Relaxed structures from a DFT study of the reaction O-Hf(C5H5)(NMe2)2* + H2O → O-Hf(C5H5)(NMe2)(OH)* + HNMe2 (co-reactant's ligand exchange; following O-H* + HfCp(NMe2)3 → O-Hf(C5H5)(NMe2)2* + HNMe2; the grafted Hf is bonded to one O and one OH of the surface) on hydroxylated hexagonal La2O3(0001), with 10.0 OH per nm²

They can include metastable forms and reference structures, such as a clean host or a free molecule. Learned potentials proposed many of the starting structures, and made any amorphous part.

A slab (C7H23HfLa36NO61), relaxed in r2SCAN+rVV10 with the first 45 atoms held:
129
Lattice="11.7859 0 0 -5.893 10.2069 0 0 0 30" pbc="T T F"
O 1.963 1.134 6
O 5.891 1.134 6
O 9.82 1.134 6
O -0.001 4.536 6
O 3.927 4.536 6
O 7.856 4.536 6
O -1.966 7.938 6
O 1.963 7.938 6
O 5.891 7.938 6
La -0.001 2.267 6.603
La 3.928 2.267 6.603
La 7.856 2.267 6.603
La -1.965 5.67 6.603
La 1.963 5.67 6.603
La 5.892 5.67 6.603
La -3.93 9.072 6.603
La -0.001 9.072 6.603
La 3.928 9.072 6.603
O 3.926 0 8.106
O 7.855 0 8.106
O 11.784 0 8.106
O 1.962 3.402 8.106
O 5.891 3.402 8.106
O 9.82 3.402 8.106
O -0.002 6.805 8.106
O 3.926 6.805 8.106
O 7.855 6.805 8.106
La 1.96 1.131 9.585
La 5.888 1.131 9.585
La 9.817 1.131 9.585
La -0.005 4.533 9.585
La 3.924 4.533 9.585
La 7.853 4.533 9.585
La -1.969 7.936 9.585
La 1.96 7.936 9.585
La 5.888 7.936 9.585
O -0.004 2.265 10.241
O 3.924 2.265 10.241
O 7.853 2.265 10.241
O -1.968 5.668 10.241
O 1.96 5.668 10.241
O 5.889 5.668 10.241
O -3.933 9.07 10.241
O -0.004 9.07 10.241
O 3.924 9.07 10.241
O 5.894 1.041 12.012
O 9.89 1.155 12.02
O 5.915 7.951 11.961
O 1.872 1.189 12.071
O 4.001 4.563 12.06
O 7.811 4.56 12.116
O -1.968 7.914 12.126
O 1.884 7.87 12.136
O -0.006 4.561 12.275
La 3.928 2.226 12.702
La 7.88 2.202 12.678
La 5.883 5.78 12.729
La -3.982 9.124 12.732
La -0.021 9.071 12.667
La 3.949 9.07 12.706
La -0.036 2.265 12.822
La -2.053 5.642 12.761
La 2.075 5.621 12.767
O 5.958 2.741 14.219
O 4.022 7.092 14.191
O 9.349 3.116 14.294
O -4.053 7.337 14.316
O 5.589 9.841 14.33
O 8.141 0.037 14.398
O 3.661 0.294 14.418
O 2.673 3.302 14.392
H 5.891 3.624 14.668
O -0.091 8.618 15.017
O -1.784 5.772 15.144
O 5.947 5.181 15.196
O 1.643 5.894 15.156
O 0.167 2.359 15.373
La 9.934 1.228 15.731
La 5.894 7.789 15.708
La 2.098 8.079 15.726
La 5.866 0.756 15.77
La 8.103 4.461 15.882
La 3.735 4.782 15.867
La -2.16 7.968 15.916
La 2.236 1.474 15.951
La -0.021 4.63 16.178
O 7.7 2.096 16.678
O -4.446 9.466 16.738
O 4.483 2.582 16.759
O 7.842 6.59 17.186
O 3.996 6.759 17.166
O 3.635 9.524 17.201
O -1.816 10.032 17.341
O -1.872 3.673 17.359
O 1.938 3.703 17.42
O -0.298 6.958 17.448
H 7.535 2.071 17.647
H -4.009 9.37 17.593
O 1.006 9.391 17.591
H 4.477 2.405 17.706
H 3.943 7.466 17.819
H 0.4 8.634 17.762
H 9.79 2.952 18.007
H 7.832 6.564 18.147
H 11.53 0.28 18.171
H -1.331 10.069 18.173
H 2.143 3.696 18.358
H -0.502 6.727 18.361
H 0.198 1.941 18.639
Hf 2.626 10.007 18.834
C -0.386 1.049 18.935
N 9.996 1.377 19.115
O 7.136 1.301 19.186
H 2.157 6.874 19.182
H 4.655 7.723 19.74
C 2.423 7.683 19.848
H 0.085 0.667 19.861
H 7.195 1.857 19.964
H -1.209 3.197 20.03
C 3.735 8.139 20.127
C 9.905 2.341 20.2
H 8.896 2.748 20.293
H 0.443 8.42 20.552
C 1.521 8.49 20.579
C 3.637 9.228 21.025
H 10.189 1.909 21.176
C 2.269 9.436 21.311
H 4.464 9.797 21.421
H 7.759 0.004 21.946

A slab (C7H23HfLa36NO61), relaxed in r2SCAN+rVV10 with the first 45 atoms held:
129
Lattice="11.7859 0 0 -5.893 10.2069 0 0 0 30" pbc="T T F"
O 1.963 1.134 6
O 5.892 1.134 6
O 9.82 1.134 6
O -0.001 4.536 6
O 3.927 4.536 6
O 7.856 4.536 6
O -1.966 7.938 6
O 1.963 7.938 6
O 5.892 7.938 6
La -0.001 2.267 6.603
La 3.928 2.267 6.603
La 7.856 2.267 6.603
La -1.965 5.67 6.603
La 1.963 5.67 6.603
La 5.892 5.67 6.603
La -3.93 9.072 6.603
La -0.001 9.072 6.603
La 3.928 9.072 6.603
O 3.926 0 8.106
O 7.855 0 8.106
O 11.784 0 8.106
O 1.962 3.402 8.106
O 5.891 3.402 8.106
O 9.82 3.402 8.106
O -0.002 6.805 8.106
O 3.926 6.805 8.106
O 7.855 6.805 8.106
La 1.96 1.131 9.585
La 5.888 1.131 9.585
La 9.817 1.131 9.585
La -0.005 4.533 9.585
La 3.924 4.533 9.585
La 7.853 4.533 9.585
La -1.969 7.936 9.585
La 1.96 7.936 9.585
La 5.888 7.936 9.585
O -0.004 2.265 10.241
O 3.924 2.265 10.241
O 7.853 2.265 10.241
O -1.968 5.668 10.241
O 1.96 5.668 10.241
O 5.889 5.668 10.241
O -3.933 9.07 10.241
O -0.004 9.07 10.241
O 3.924 9.07 10.241
O 5.888 7.927 11.941
O 5.892 1.074 12.027
O 9.885 1.136 12.036
O 1.889 1.186 12.056
O 3.996 4.559 12.063
O 7.798 4.556 12.106
O -1.934 7.912 12.087
O 1.916 7.914 12.199
O -0.019 4.536 12.276
La -0.037 9.096 12.646
La 3.914 2.239 12.683
La 7.894 2.217 12.712
La 2.05 5.608 12.706
La -2.072 5.666 12.747
La -3.979 9.091 12.742
La 4.016 9.08 12.736
La -0.036 2.22 12.837
La 5.894 5.778 12.751
O 5.923 2.868 14.219
O -4.089 7.13 14.202
O 5.956 9.829 14.175
O 9.317 3.195 14.346
O 4.065 7.117 14.263
O 3.671 0.32 14.422
O 2.534 3.283 14.358
O 8.083 0.234 14.471
H 5.837 3.701 14.75
O 1.635 5.851 15.022
O -0.088 8.746 14.996
O -1.73 5.88 15.102
O -0.008 2.261 15.412
O 5.827 5.226 15.398
La 2.039 8.045 15.609
La 5.879 0.832 15.721
La 5.962 7.835 15.731
La 2.067 1.388 15.786
La 8.072 4.619 15.789
La 3.628 4.752 15.847
La 9.737 1.284 15.991
La -0.042 4.596 16.025
La -2.001 7.975 16.072
O 4.087 9.145 16.589
O 4.22 2.408 16.727
O 7.501 2.327 16.774
O -4.025 9.422 16.852
O 7.977 6.568 17.216
O -0.085 6.802 17.243
O -1.916 3.707 17.307
O 1.868 3.813 17.429
O 3.236 6.776 17.483
O -0.99 9.75 17.584
H 7.655 2.302 17.724
H 4.227 2.434 17.689
H -4.475 9.139 17.664
O 1.766 9.397 17.717
H 2.571 6.281 17.98
H 7.721 6.771 18.117
H 0.054 7.229 18.092
H 0.871 9.384 18.096
H -1.65 10.115 18.18
H 0.184 0.638 18.34
H -1.996 3.858 18.252
H 1.858 3.641 18.373
O 5.696 8.233 18.405
Hf 3.657 8.776 18.518
N 9.912 0.742 18.748
H -0.383 2.254 18.822
C -0.508 1.173 18.999
H 5.997 7.727 19.162
H 9.037 2.59 19.331
H 7.973 1.171 19.416
C 9.001 1.514 19.566
H 1.289 7.008 19.853
H -0.177 0.972 20.034
H 3.725 5.908 20.104
C 2.17 7.499 20.242
C 3.447 6.911 20.391
H 9.212 1.446 20.645
C 2.241 8.825 20.722
H 1.426 9.533 20.746
C 4.302 7.877 20.957
H 5.343 7.74 21.214
C 3.561 9.058 21.16
H 3.944 9.969 21.589

A slab (C7H23HfLa36NO61), relaxed in r2SCAN+rVV10 with the first 45 atoms held:
129
Lattice="11.7859 0 0 -5.893 10.2069 0 0 0 30" pbc="T T F"
O 1.963 1.134 6
O 5.891 1.134 6
O 9.82 1.134 6
O -0.001 4.536 6
O 3.927 4.536 6
O 7.856 4.536 6
O -1.966 7.938 6
O 1.963 7.938 6
O 5.891 7.938 6
La -0.001 2.267 6.603
La 3.928 2.267 6.603
La 7.856 2.267 6.603
La -1.965 5.67 6.603
La 1.963 5.67 6.603
La 5.892 5.67 6.603
La -3.93 9.072 6.603
La -0.001 9.072 6.603
La 3.928 9.072 6.603
O 3.926 0 8.106
O 7.855 0 8.106
O 11.784 0 8.106
O 1.962 3.402 8.106
O 5.891 3.402 8.106
O 9.82 3.402 8.106
O -0.002 6.805 8.106
O 3.926 6.805 8.106
O 7.855 6.805 8.106
La 1.96 1.131 9.585
La 5.888 1.131 9.585
La 9.817 1.131 9.585
La -0.005 4.533 9.585
La 3.924 4.533 9.585
La 7.853 4.533 9.585
La -1.969 7.936 9.585
La 1.96 7.936 9.585
La 5.888 7.936 9.585
O -0.004 2.265 10.241
O 3.924 2.265 10.241
O 7.853 2.265 10.241
O -1.968 5.668 10.241
O 1.96 5.668 10.241
O 5.889 5.668 10.241
O -3.933 9.07 10.241
O -0.004 9.07 10.241
O 3.924 9.07 10.241
O 5.887 7.928 11.94
O 5.893 1.074 12.029
O 9.886 1.137 12.037
O 1.889 1.185 12.055
O 3.995 4.559 12.065
O 7.798 4.554 12.105
O -1.933 7.909 12.086
O 1.916 7.915 12.201
O -0.02 4.535 12.277
La -0.038 9.095 12.649
La 3.914 2.238 12.681
La 7.894 2.217 12.712
La 2.048 5.607 12.705
La -2.074 5.666 12.749
La -3.976 9.088 12.742
La 4.018 9.08 12.735
La -0.034 2.22 12.836
La 5.895 5.778 12.751
O 5.921 2.869 14.221
O -4.096 7.116 14.189
O 5.969 9.829 14.177
O 4.067 7.12 14.263
O 3.674 0.318 14.414
O 9.314 3.196 14.35
O 2.522 3.277 14.353
O 8.085 0.232 14.474
H 5.834 3.702 14.752
O 1.636 5.851 15.023
O -0.087 8.744 15
O -1.732 5.881 15.105
O -0.015 2.257 15.418
O 5.82 5.224 15.404
La 2.044 8.046 15.605
La 5.875 0.831 15.72
La 5.964 7.83 15.728
La 2.059 1.374 15.774
La 8.068 4.617 15.789
La 3.623 4.745 15.846
La 9.734 1.284 16
La -0.044 4.593 16.022
La -1.994 7.969 16.089
O 4.095 9.142 16.591
O 4.206 2.398 16.723
O 7.495 2.326 16.777
O -4.021 9.416 16.853
O 7.974 6.565 17.216
O -0.09 6.794 17.248
O -1.918 3.705 17.308
O 1.869 3.828 17.436
O 3.243 6.775 17.48
O -0.982 9.75 17.589
H 7.646 2.303 17.727
H 4.201 2.43 17.685
H -4.477 9.138 17.664
O 1.772 9.391 17.716
H 2.585 6.273 17.978
H 7.667 6.789 18.096
H 0.065 7.211 18.099
H 0.877 9.382 18.094
H -2.002 3.871 18.25
H -1.638 10.119 18.186
H 0.185 0.637 18.343
H 1.84 3.651 18.379
O 5.705 8.231 18.413
Hf 3.661 8.768 18.519
N 9.912 0.736 18.751
H -0.388 2.251 18.825
C -0.509 1.17 19.002
H 6.002 7.744 19.184
H 9.039 2.583 19.334
H 7.973 1.166 19.416
C 9 1.508 19.569
H 1.288 7 19.851
H -0.176 0.971 20.037
H 3.721 5.895 20.104
C 2.17 7.489 20.241
C 3.445 6.899 20.39
H 9.209 1.437 20.648
C 2.242 8.816 20.721
H 1.429 9.524 20.744
C 4.301 7.863 20.958
H 5.341 7.722 21.218
C 3.563 9.045 21.16
H 3.947 9.956 21.591
